Relaxed structures: P42/mnm TiO2(101) on C2/m MgV2O6(001)

2 cells of TiO2(101) on 3 of MgV2O6(001), with [11-1] along [1-30]; the film is strained by +0.7% and −4.7% in the plane and +1.4% along its normal. The learned potential PET-MAD placed the film on the substrate, for up to three pairs of terminations. DFT then relaxed up to 6 Å on each side of the interface, with the rest of the substrate held and the rest of the film rigid, and the same atoms of each slab alone.

The interface (9 Mg, 118 O, 32 Ti and 18 V atoms), relaxed in r2SCAN+rVV10:
177
Lattice="5.2032 4.6212 0 -5.2032 4.6212 0 0 0 51.84" pbc="T T F"
O -3.468 5.671 6.731
O 0.001 5.671 6.731
O 3.47 5.671 6.731
V 0.003 1.285 7.378
V -1.731 5.907 7.378
V 1.738 5.907 7.378
O 0.004 2.837 7.856
O -1.73 7.458 7.856
O 1.739 7.458 7.856
O 0.003 0.369 8.778
O -1.731 4.99 8.778
O 1.737 4.99 8.778
Mg -3.472 3.938 9.54
Mg -0.003 3.938 9.54
Mg 3.466 3.938 9.54
O -1.733 2.803 10.245
O 1.736 2.803 10.245
O 0.001 7.424 10.245
O -3.467 4.976 11.282
O 0.001 4.976 11.282
O 3.47 4.976 11.282
V -1.733 1.974 11.689
V 1.736 1.974 11.689
V 0.002 6.595 11.689
O 0 2.224 12.234
O -1.734 6.846 12.234
O 1.734 6.846 12.234
O -1.734 3.664 12.982
O 1.734 3.664 12.982
O 0 8.285 12.982
V -3.469 3.927 13.516
V 0 3.927 13.516
V 3.469 3.927 13.516
O -3.469 5.557 13.912
O 0 5.557 13.912
O 3.469 5.557 13.912
O -3.469 3.097 14.973
O 0 3.097 14.973
O 3.469 3.097 14.973
Mg -1.734 1.963 15.647
Mg 1.734 1.963 15.647
Mg 0 6.584 15.647
O 0 0.829 16.321
O -1.734 5.45 16.321
O 1.734 5.45 16.321
O -1.734 2.989 17.382
O 1.734 2.989 17.382
O 0 7.611 17.382
V -1.734 4.62 17.778
V 1.734 4.62 17.778
V 0 9.241 17.778
O -3.469 4.883 18.312
O 0 4.883 18.312
O 3.469 4.883 18.312
O 0 1.701 19.06
O -1.734 6.322 19.06
O 1.734 6.322 19.06
V 1.729 1.943 19.597
V -1.735 1.965 19.615
V 0.006 6.574 19.6
O 1.729 3.579 19.942
O 0.011 8.19 20.034
O -1.732 3.58 20.052
O 3.391 5.755 21.048
O -3.459 5.767 21.051
O 0.056 5.752 21.058
Mg 1.757 4.563 21.647
Mg -1.7 4.681 21.764
Mg 0.002 9.07 21.839
O 0.179 3.593 22.547
O 3.323 3.582 22.519
O -3.37 3.814 22.82
O -0.231 1.067 23.319
O -1.566 5.66 23.486
V 0.063 2.562 23.875
V -1.959 7.217 23.92
V -2.955 3.669 24.485
O 1.603 2.576 24.744
O -1.273 3.145 24.862
O 1.454 6.959 24.969
O -0.928 7.806 25.058
O -2.956 4.761 25.867
O -0.217 0.919 26.147
O 2.35 4.814 26.228
O -0.322 5.37 26.213
Ti 3.921 4.152 26.783
Ti 1.199 6.127 26.819
Ti 1.237 1.669 26.898
Ti -1.313 4.048 26.959
O 0.27 3.159 27.529
O -2.282 7.089 27.525
O -2.342 2.518 27.559
O 0.311 7.763 27.574
O -3.872 5.461 28.538
O -1.315 4.782 28.648
O 3.926 4.822 28.607
O 1.288 5.445 28.638
Ti 2.9 6.315 29.279
Ti -2.28 6.373 29.286
Ti 0.314 8.549 29.275
Ti 0.299 3.986 29.395
O -0.749 2.514 30.063
O -3.345 3.142 30.076
O 1.848 3.129 30.067
O -0.74 7.135 30.067
O -4.896 4.849 31.082
O 0.286 4.817 31.092
O 2.886 5.443 31.093
O -2.293 5.461 31.082
Ti -0.74 1.68 31.835
Ti -3.34 3.991 31.836
Ti 1.863 3.991 31.836
Ti -0.74 6.301 31.835
O 0.791 2.549 32.601
O -1.804 3.127 32.602
O 3.399 3.127 32.602
O 0.791 7.17 32.601
O -0.74 0.81 33.592
O -3.345 4.856 33.593
O 1.858 4.856 33.593
O -0.74 5.431 33.592
Ti 0.788 1.68 34.355
Ti -1.812 3.991 34.355
Ti 3.391 3.991 34.355
Ti 0.788 6.301 34.355
O 2.319 2.549 35.121
O -0.277 3.127 35.122
O 2.319 7.17 35.121
O -0.277 7.748 35.122
O 0.787 0.81 36.111
O -1.817 4.856 36.112
O 3.386 4.856 36.112
O 0.787 5.431 36.111
Ti -0.285 3.991 36.875
Ti -2.888 6.301 36.874
Ti 2.315 6.301 36.874
Ti -0.285 8.612 36.875
O -1.357 2.549 37.64
O 1.251 3.127 37.642
O -1.357 7.17 37.64
O 1.251 7.748 37.642
O -0.29 4.856 38.632
O 4.913 4.856 38.632
O -2.889 5.431 38.631
O 2.315 5.431 38.631
Ti -1.36 1.68 39.394
Ti -3.96 3.991 39.395
Ti 1.243 3.991 39.395
Ti -1.36 6.301 39.394
O 0.192 2.52 40.154
O -2.41 3.149 40.156
O 2.793 3.149 40.156
O 0.192 7.141 40.154
O -3.979 4.837 41.161
O 1.224 4.837 41.161
O -1.377 5.452 41.159
O 3.827 5.452 41.159
Ti 0.161 1.59 41.942
Ti -2.441 4.082 41.944
Ti 2.763 4.082 41.944
Ti 0.161 6.211 41.942
O 1.755 2.539 42.604
O -0.847 3.131 42.603
O 1.755 7.16 42.604
O -0.847 7.752 42.603
O 0.21 0.831 43.695
O -2.39 4.839 43.696
O 2.813 4.839 43.696
O 0.211 5.452 43.695
Ti 1.841 1.883 44.309
Ti -0.76 3.785 44.31
Ti 1.841 6.504 44.309
Ti -0.76 8.406 44.31
O -1.903 2.565 45.124
O 0.699 3.107 45.125
O -1.903 7.186 45.124
O 0.699 7.728 45.125

The strained slab of P42/mnm TiO2(101) alone (64 O and 32 Ti atoms), relaxed in r2SCAN+rVV10:
96
Lattice="5.2032 4.6212 0 -5.2032 4.6212 0 0 0 33.6" pbc="T T F"
O -0.223 0.794 7.297
O -2.824 4.874 7.297
O 2.379 4.874 7.297
O -0.222 5.415 7.297
Ti 1.251 1.482 8.092
Ti -1.35 4.186 8.093
Ti 3.853 4.186 8.093
Ti 1.252 6.104 8.092
O -2.318 2.522 8.725
O 0.283 3.146 8.726
O -2.318 7.143 8.725
O 0.283 7.767 8.726
O -1.275 4.84 9.811
O 3.928 4.84 9.811
O -3.876 5.449 9.81
O 1.327 5.449 9.81
Ti 0.328 3.908 10.475
Ti -2.275 6.383 10.474
Ti 2.929 6.383 10.474
Ti 0.327 8.529 10.475
O -0.737 2.525 11.257
O -3.338 3.143 11.257
O 1.865 3.143 11.257
O -0.737 7.146 11.257
O -4.908 4.831 12.26
O 0.296 4.831 12.26
O -2.307 5.459 12.26
O 2.896 5.459 12.26
Ti -0.751 1.678 13.02
Ti -3.351 3.989 13.021
Ti 1.853 3.989 13.021
Ti -0.751 6.299 13.02
O 0.78 2.547 13.786
O -1.815 3.125 13.787
O 3.388 3.125 13.787
O 0.78 7.168 13.786
O -0.751 0.808 14.777
O -3.356 4.854 14.778
O 1.848 4.854 14.778
O -0.751 5.429 14.777
Ti 0.777 1.678 15.54
Ti -1.823 3.989 15.541
Ti 3.38 3.989 15.541
Ti 0.777 6.299 15.54
O 2.308 2.547 16.306
O -0.288 3.125 16.307
O 2.308 7.168 16.306
O -0.288 7.746 16.307
O 0.776 0.808 17.296
O -1.828 4.854 17.298
O 3.375 4.854 17.298
O 0.776 5.429 17.296
Ti -0.296 3.989 18.06
Ti -2.899 6.299 18.06
Ti 2.304 6.299 18.06
Ti -0.296 8.61 18.06
O -1.368 2.547 18.826
O 1.24 3.125 18.827
O -1.368 7.168 18.826
O 1.24 7.746 18.827
O -0.3 4.854 19.817
O 4.903 4.854 19.817
O -2.899 5.429 19.816
O 2.304 5.429 19.816
Ti -1.371 1.678 20.579
Ti -3.971 3.989 20.58
Ti 1.232 3.989 20.58
Ti -1.371 6.299 20.579
O 0.181 2.518 21.339
O -2.421 3.147 21.341
O 2.782 3.147 21.341
O 0.181 7.139 21.339
O -3.99 4.835 22.346
O 1.213 4.835 22.346
O -1.387 5.449 22.345
O 3.816 5.449 22.345
Ti 0.15 1.587 23.127
Ti -2.451 4.08 23.13
Ti 2.752 4.08 23.13
Ti 0.15 6.209 23.127
O 1.745 2.537 23.789
O -0.858 3.129 23.788
O 1.745 7.158 23.789
O -0.858 7.75 23.788
O 0.2 0.829 24.88
O -2.401 4.837 24.881
O 2.802 4.837 24.881
O 0.2 5.45 24.88
Ti 1.83 1.881 25.494
Ti -0.77 3.782 25.495
Ti 1.83 6.502 25.494
Ti -0.77 8.403 25.495
O -1.914 2.563 26.31
O 0.689 3.105 26.31
O -1.914 7.184 26.31
O 0.689 7.726 26.31
